Relaxed structures: Gd2CoAl4Si2

Shear strain was applied to Gd2CoAl4Si2 between [110] and [001]. The strain is the decrease of the right angle between them, in hundredths of a radian. Indices refer to the conventional cell of the ordered crystal (I4/mmm). Only the atoms relaxed in the strained cells.

Gd2CoAl4Si2 (I4/mmm), +1.5% shear strain between [110] and [001], spin-polarized, relaxed in PBEsol (VASP):
{"group": "C2/m", "cell": {"a": 5.755, "b": 5.755, "c": 10.037, "beta": 105.8}, "sites": [["Al", "8j", 0.1845, 0.2503, 0.8667], ["Co", "2a", 0, 0, 0], ["Gd", "4i", 0.1821, 0, 0.3709], ["Si", "4i", 0.1578, 0.5, 0.3211]]}

Gd2CoAl4Si2 (I4/mmm), +3% shear strain between [110] and [001], spin-polarized, relaxed in PBEsol (VASP):
{"group": "C2/m", "cell": {"a": 5.755, "b": 5.755, "c": 9.996, "beta": 105.01}, "sites": [["Al", "8j", 0.1857, 0.2507, 0.8667], ["Co", "2a", 0, 0, 0], ["Gd", "4i", 0.1789, 0, 0.3709], ["Si", "4i", 0.1551, 0.5, 0.3212]]}

Gd2CoAl4Si2 (I4/mmm), +4.5% shear strain between [110] and [001], spin-polarized, relaxed in PBEsol (VASP):
{"group": "C2/m", "cell": {"a": 5.756, "b": 5.755, "c": 9.955, "beta": 104.21}, "sites": [["Al", "8j", 0.1868, 0.2511, 0.8667], ["Co", "2a", 0, 0, 0], ["Gd", "4i", 0.1756, 0, 0.3709], ["Si", "4i", 0.1525, 0.5, 0.3214]]}
